Relaxed structures from a DFT study of CH3C(C)CH3 adsorbed on Ru(10-15)

They can include metastable forms and reference structures, such as a clean host or a free molecule. Learned potentials proposed many of the starting structures, and made any amorphous part.

A slab (C4H6Ru80), relaxed in rev-vdW-DF2 with the first 40 atoms held:
90
Lattice="12.5651 0 0 -1.1695 10.7792 0 0 0 25" pbc="T T F"
Ru 6.883 0.747 6
Ru 6.591 3.442 6
Ru 6.299 6.136 6
Ru 6.006 8.831 6
Ru 0.308 0.034 6.134
Ru 0.016 2.728 6.134
Ru -0.276 5.423 6.134
Ru -0.569 8.118 6.134
Ru 4.544 1.856 6.803
Ru 4.252 4.551 6.803
Ru 3.96 7.246 6.803
Ru 3.667 9.941 6.803
Ru 10.535 1.143 6.937
Ru 10.242 3.838 6.937
Ru 9.95 6.533 6.937
Ru 9.657 9.227 6.937
Ru 2.498 0.271 7.607
Ru 2.205 2.966 7.607
Ru 1.913 5.661 7.607
Ru 1.621 8.355 7.607
Ru 8.196 2.252 7.741
Ru 7.903 4.947 7.741
Ru 7.611 7.642 7.741
Ru 7.318 10.337 7.741
Ru 0.159 1.381 8.411
Ru -0.134 4.075 8.411
Ru -0.426 6.77 8.411
Ru -0.718 9.465 8.411
Ru 6.149 0.667 8.544
Ru 5.857 3.362 8.544
Ru 5.564 6.057 8.544
Ru 5.272 8.752 8.544
Ru 10.385 2.49 9.214
Ru 10.092 5.185 9.214
Ru 9.8 7.88 9.214
Ru 9.508 10.574 9.214
Ru 3.81 1.777 9.348
Ru 3.518 4.471 9.348
Ru 3.225 7.166 9.348
Ru 2.933 9.861 9.348
Ru 8.343 0.908 10.004
Ru 8.057 3.601 10.01
Ru 7.764 6.297 10.012
Ru 7.46 8.99 10.003
Ru 1.768 0.191 10.12
Ru 1.471 2.885 10.112
Ru 1.182 5.576 10.111
Ru 0.891 8.273 10.116
Ru 6.003 2.016 10.796
Ru 5.708 4.71 10.799
Ru 5.417 7.404 10.798
Ru 5.123 10.102 10.8
Ru 11.669 3.996 10.944
Ru 11.395 6.683 10.942
Ru 11.112 9.394 10.917
Ru 11.971 1.284 10.952
Ru 3.639 3.127 11.636
Ru 3.339 5.809 11.645
Ru 3.04 8.515 11.644
Ru 3.921 0.425 11.651
Ru 9.632 2.403 11.735
Ru 9.334 5.102 11.739
Ru 9.024 7.809 11.803
Ru 8.762 10.483 11.753
Ru 1.595 1.548 12.331
Ru 1.277 4.225 12.329
Ru 1.032 6.902 12.317
Ru 0.706 9.624 12.333
Ru 7.533 0.83 12.475
Ru 7.259 3.516 12.474
Ru 6.952 6.204 12.475
Ru 6.645 8.897 12.485
Ru 11.899 2.662 13.095
Ru 11.617 5.351 13.087
Ru 11.272 8.03 13.076
Ru 11.04 10.716 13.143
Ru 5.314 1.942 13.228
Ru 5.025 4.636 13.235
Ru 4.719 7.325 13.228
Ru 4.426 10.029 13.231
C 9.46 9.252 13.35
H 9.336 0.601 14.583
C 9.639 9.781 14.665
H 11.127 8.212 15.243
C 8.685 10.752 15.321
C 10.39 8.93 15.681
H 7.921 10.189 15.891
H 10.384 0.628 16.031
H 9.672 8.309 16.25
H 10.956 9.55 16.392

A slab (C4H6Ru80), relaxed in rev-vdW-DF2 with the first 40 atoms held:
90
Lattice="12.5651 0 0 -1.1695 10.7792 0 0 0 25" pbc="T T F"
Ru 6.883 0.747 6
Ru 6.591 3.442 6
Ru 6.299 6.136 6
Ru 6.006 8.831 6
Ru 0.308 0.034 6.134
Ru 0.016 2.728 6.134
Ru -0.276 5.423 6.134
Ru -0.569 8.118 6.134
Ru 4.544 1.856 6.803
Ru 4.252 4.551 6.803
Ru 3.96 7.246 6.803
Ru 3.667 9.941 6.803
Ru 10.535 1.143 6.937
Ru 10.242 3.838 6.937
Ru 9.95 6.533 6.937
Ru 9.657 9.227 6.937
Ru 2.498 0.271 7.607
Ru 2.205 2.966 7.607
Ru 1.913 5.661 7.607
Ru 1.621 8.355 7.607
Ru 8.196 2.252 7.741
Ru 7.903 4.947 7.741
Ru 7.611 7.642 7.741
Ru 7.318 10.337 7.741
Ru 0.159 1.381 8.411
Ru -0.134 4.075 8.411
Ru -0.426 6.77 8.411
Ru -0.718 9.465 8.411
Ru 6.149 0.667 8.544
Ru 5.857 3.362 8.544
Ru 5.564 6.057 8.544
Ru 5.272 8.752 8.544
Ru 10.385 2.49 9.214
Ru 10.092 5.185 9.214
Ru 9.8 7.88 9.214
Ru 9.508 10.574 9.214
Ru 3.81 1.777 9.348
Ru 3.518 4.471 9.348
Ru 3.225 7.166 9.348
Ru 2.933 9.861 9.348
Ru 8.339 0.906 10.01
Ru 8.055 3.601 10.005
Ru 7.754 6.293 10.011
Ru 7.452 8.989 9.999
Ru 1.767 0.189 10.12
Ru 1.476 2.885 10.115
Ru 1.187 5.583 10.116
Ru 0.89 8.278 10.121
Ru 5.993 2.022 10.797
Ru 5.702 4.702 10.799
Ru 5.426 7.413 10.804
Ru 5.13 10.092 10.804
Ru 11.972 1.291 10.949
Ru 11.673 3.993 10.941
Ru 11.128 9.387 10.938
Ru 11.384 6.697 10.95
Ru 3.928 0.429 11.649
Ru 3.639 3.122 11.639
Ru 3.35 5.813 11.645
Ru 3.049 8.509 11.647
Ru 9.625 2.405 11.733
Ru 9.332 5.104 11.733
Ru 9.063 7.747 11.729
Ru 8.759 10.545 11.729
Ru 1.581 1.537 12.336
Ru 1.289 4.231 12.323
Ru 0.996 6.918 12.336
Ru 0.707 9.619 12.337
Ru 7.525 0.851 12.476
Ru 7.265 3.516 12.472
Ru 6.948 6.174 12.478
Ru 6.676 8.906 12.599
Ru 11.915 2.673 13.081
Ru 11.626 5.334 13.082
Ru 11.015 10.742 13.148
Ru 5.312 1.942 13.234
Ru 5.023 4.633 13.237
Ru 4.735 7.33 13.234
Ru 11.308 8.041 13.151
C 8.635 9.117 13.183
Ru 4.442 10.027 13.235
C 9.575 9.217 14.302
H 11.33 0.685 14.67
H 10.644 7.157 14.679
C 9.878 7.963 15.098
C 9.605 10.507 15.099
H 9.761 0.156 15.174
H 8.987 7.316 15.157
H 10.274 8.189 16.095
H 10.054 10.372 16.091

A slab (C4H6Ru80), relaxed in rev-vdW-DF2 with the first 40 atoms held:
90
Lattice="12.5651 0 0 -1.1695 10.7792 0 0 0 25" pbc="T T F"
Ru 6.883 0.747 6
Ru 6.591 3.442 6
Ru 6.299 6.136 6
Ru 6.006 8.831 6
Ru 0.308 0.034 6.134
Ru 0.016 2.728 6.134
Ru -0.276 5.423 6.134
Ru -0.569 8.118 6.134
Ru 4.544 1.856 6.803
Ru 4.252 4.551 6.803
Ru 3.96 7.246 6.803
Ru 3.667 9.941 6.803
Ru 10.535 1.143 6.937
Ru 10.242 3.838 6.937
Ru 9.95 6.533 6.937
Ru 9.657 9.227 6.937
Ru 2.498 0.271 7.607
Ru 2.205 2.966 7.607
Ru 1.913 5.661 7.607
Ru 1.621 8.355 7.607
Ru 8.196 2.252 7.741
Ru 7.903 4.947 7.741
Ru 7.611 7.642 7.741
Ru 7.318 10.337 7.741
Ru 0.159 1.381 8.411
Ru -0.134 4.075 8.411
Ru -0.426 6.77 8.411
Ru -0.718 9.465 8.411
Ru 6.149 0.667 8.544
Ru 5.857 3.362 8.544
Ru 5.564 6.057 8.544
Ru 5.272 8.752 8.544
Ru 10.385 2.49 9.214
Ru 10.092 5.185 9.214
Ru 9.8 7.88 9.214
Ru 9.508 10.574 9.214
Ru 3.81 1.777 9.348
Ru 3.518 4.471 9.348
Ru 3.225 7.166 9.348
Ru 2.933 9.861 9.348
Ru 8.349 0.91 10.008
Ru 8.046 3.602 9.993
Ru 7.763 6.295 10.012
Ru 7.472 8.99 10.008
Ru 1.772 0.182 10.11
Ru 1.472 2.889 10.122
Ru 1.176 5.571 10.127
Ru 0.894 8.28 10.113
Ru 6.005 2.014 10.796
Ru 5.704 4.71 10.798
Ru 5.417 7.408 10.795
Ru 5.131 10.1 10.791
Ru 11.977 1.295 10.917
Ru 11.677 3.988 10.928
Ru 11.378 6.701 10.922
Ru 11.087 9.389 10.936
Ru 3.924 0.426 11.65
Ru 3.627 3.122 11.646
Ru 3.331 5.81 11.649
Ru 3.047 8.508 11.647
Ru 9.333 5.103 11.741
Ru 9.047 7.796 11.742
Ru 8.755 10.498 11.741
Ru 9.624 2.408 11.751
Ru 1.61 1.492 12.311
Ru 0.995 6.965 12.317
Ru 0.697 9.618 12.321
Ru 1.347 4.236 12.399
Ru 7.552 0.823 12.469
Ru 7.259 3.513 12.47
Ru 6.958 6.212 12.473
Ru 6.673 8.905 12.47
Ru 11.833 2.569 13.14
Ru 11.491 5.414 13.125
Ru 11.299 8.063 13.085
Ru 11.015 10.76 13.086
Ru 5.324 1.94 13.231
Ru 5.018 4.633 13.231
Ru 4.737 7.332 13.231
Ru 4.442 10.025 13.225
C 0.219 4.077 14.052
H 1.635 6.211 14.943
C -0.126 4.944 15.12
H 10.605 3.866 15.621
C 0.879 5.92 15.689
C 11.349 4.528 16.089
H 0.382 6.827 16.064
H 10.83 5.41 16.495
H 1.41 5.454 16.542
H 11.794 3.983 16.944

A slab (C4H6Ru80), relaxed in rev-vdW-DF2 with the first 40 atoms held:
90
Lattice="12.5651 0 0 -1.1695 10.7792 0 0 0 25" pbc="T T F"
Ru 6.883 0.747 6
Ru 6.591 3.442 6
Ru 6.299 6.136 6
Ru 6.006 8.831 6
Ru 0.308 0.034 6.134
Ru 0.016 2.728 6.134
Ru -0.276 5.423 6.134
Ru -0.569 8.118 6.134
Ru 4.544 1.856 6.803
Ru 4.252 4.551 6.803
Ru 3.96 7.246 6.803
Ru 3.667 9.941 6.803
Ru 10.535 1.143 6.937
Ru 10.242 3.838 6.937
Ru 9.95 6.533 6.937
Ru 9.657 9.227 6.937
Ru 2.498 0.271 7.607
Ru 2.205 2.966 7.607
Ru 1.913 5.661 7.607
Ru 1.621 8.355 7.607
Ru 8.196 2.252 7.741
Ru 7.903 4.947 7.741
Ru 7.611 7.642 7.741
Ru 7.318 10.337 7.741
Ru 0.159 1.381 8.411
Ru -0.134 4.075 8.411
Ru -0.426 6.77 8.411
Ru -0.718 9.465 8.411
Ru 6.149 0.667 8.544
Ru 5.857 3.362 8.544
Ru 5.564 6.057 8.544
Ru 5.272 8.752 8.544
Ru 10.385 2.49 9.214
Ru 10.092 5.185 9.214
Ru 9.8 7.88 9.214
Ru 9.508 10.574 9.214
Ru 3.81 1.777 9.348
Ru 3.518 4.471 9.348
Ru 3.225 7.166 9.348
Ru 2.933 9.861 9.348
Ru 8.326 0.908 9.996
Ru 8.055 3.594 10.014
Ru 7.763 6.29 10.005
Ru 7.456 8.978 10.008
Ru 1.767 0.187 10.118
Ru 1.475 2.884 10.114
Ru 1.183 5.58 10.111
Ru 0.892 8.278 10.118
Ru 6.009 2.008 10.803
Ru 5.701 4.715 10.797
Ru 5.41 7.395 10.799
Ru 5.136 10.108 10.802
Ru 11.991 1.305 10.943
Ru 11.677 3.995 10.943
Ru 11.381 6.694 10.938
Ru 11.086 9.403 10.96
Ru 3.927 0.426 11.646
Ru 3.634 3.124 11.65
Ru 3.346 5.817 11.64
Ru 3.053 8.509 11.646
Ru 9.332 5.094 11.738
Ru 9.043 7.794 11.732
Ru 8.766 10.439 11.703
Ru 9.653 2.433 11.781
Ru 1.595 1.525 12.326
Ru 1.29 4.231 12.329
Ru 0.996 6.927 12.321
Ru 0.71 9.61 12.341
Ru 7.233 3.542 12.477
Ru 6.972 6.208 12.472
Ru 6.655 8.868 12.473
Ru 7.556 0.811 12.594
Ru 12.133 0.028 13.139
Ru 11.954 2.683 13.113
Ru 11.605 5.376 13.084
Ru 11.321 8.033 13.09
C 9.518 0.97 13.22
Ru 5.322 1.938 13.233
Ru 5.021 4.633 13.234
Ru 4.73 7.323 13.236
Ru 4.439 10.021 13.231
C 10.372 0.714 14.383
H 8.544 9.425 14.663
H 10.902 2.915 14.753
C 10.691 1.919 15.268
C 8.851 10.293 15.264
H 9.777 2.211 15.824
H 9.706 9.998 15.895
H 8.016 10.559 15.939
H 11.492 1.714 15.991

A slab (C4H6Ru80), relaxed in rev-vdW-DF2 with the first 40 atoms held:
90
Lattice="12.5651 0 0 -1.1695 10.7792 0 0 0 25" pbc="T T F"
Ru 6.883 0.747 6
Ru 6.591 3.442 6
Ru 6.299 6.136 6
Ru 6.006 8.831 6
Ru 0.308 0.034 6.134
Ru 0.016 2.728 6.134
Ru -0.276 5.423 6.134
Ru -0.569 8.118 6.134
Ru 4.544 1.856 6.803
Ru 4.252 4.551 6.803
Ru 3.96 7.246 6.803
Ru 3.667 9.941 6.803
Ru 10.535 1.143 6.937
Ru 10.242 3.838 6.937
Ru 9.95 6.533 6.937
Ru 9.657 9.227 6.937
Ru 2.498 0.271 7.607
Ru 2.205 2.966 7.607
Ru 1.913 5.661 7.607
Ru 1.621 8.355 7.607
Ru 8.196 2.252 7.741
Ru 7.903 4.947 7.741
Ru 7.611 7.642 7.741
Ru 7.318 10.337 7.741
Ru 0.159 1.381 8.411
Ru -0.134 4.075 8.411
Ru -0.426 6.77 8.411
Ru -0.718 9.465 8.411
Ru 6.149 0.667 8.544
Ru 5.857 3.362 8.544
Ru 5.564 6.057 8.544
Ru 5.272 8.752 8.544
Ru 10.385 2.49 9.214
Ru 10.092 5.185 9.214
Ru 9.8 7.88 9.214
Ru 9.508 10.574 9.214
Ru 3.81 1.777 9.348
Ru 3.518 4.471 9.348
Ru 3.225 7.166 9.348
Ru 2.933 9.861 9.348
Ru 8.33 0.904 9.988
Ru 8.052 3.598 10.011
Ru 7.762 6.295 10.006
Ru 7.466 8.991 10.012
Ru 1.766 0.191 10.113
Ru 1.475 2.886 10.112
Ru 1.182 5.582 10.113
Ru 0.892 8.275 10.114
Ru 5.998 2.006 10.807
Ru 5.703 4.719 10.797
Ru 5.413 7.395 10.799
Ru 5.122 10.107 10.805
Ru 11.99 1.301 10.933
Ru 11.671 3.987 10.944
Ru 11.379 6.688 10.937
Ru 11.085 9.388 10.944
Ru 3.923 0.423 11.641
Ru 3.338 5.817 11.642
Ru 3.635 3.123 11.65
Ru 9.334 5.099 11.736
Ru 9.04 7.8 11.736
Ru 3.052 8.51 11.653
Ru 9.645 2.442 11.762
Ru 8.774 10.462 11.763
Ru 1.595 1.537 12.325
Ru 1.28 4.218 12.328
Ru 0.992 6.926 12.322
Ru 0.69 9.622 12.33
Ru 7.225 3.541 12.475
Ru 6.971 6.211 12.472
Ru 6.648 8.873 12.475
Ru 7.555 0.822 12.557
Ru 11.914 2.655 13.099
Ru 11.606 5.353 13.086
Ru 11.312 8.038 13.086
Ru 11.036 10.741 13.099
C 9.58 1.04 13.247
Ru 5.288 1.946 13.241
Ru 5.015 4.636 13.231
Ru 4.726 7.327 13.234
Ru 4.414 10.014 13.24
C 8.871 0.963 14.476
H 8.635 3.123 14.695
H 7.933 9.582 14.695
C 8.641 2.207 15.308
C 7.742 10.479 15.308
H 7.691 2.143 15.862
H 6.8 10.337 15.861
H 9.452 2.306 16.055
H 8.556 10.555 16.056
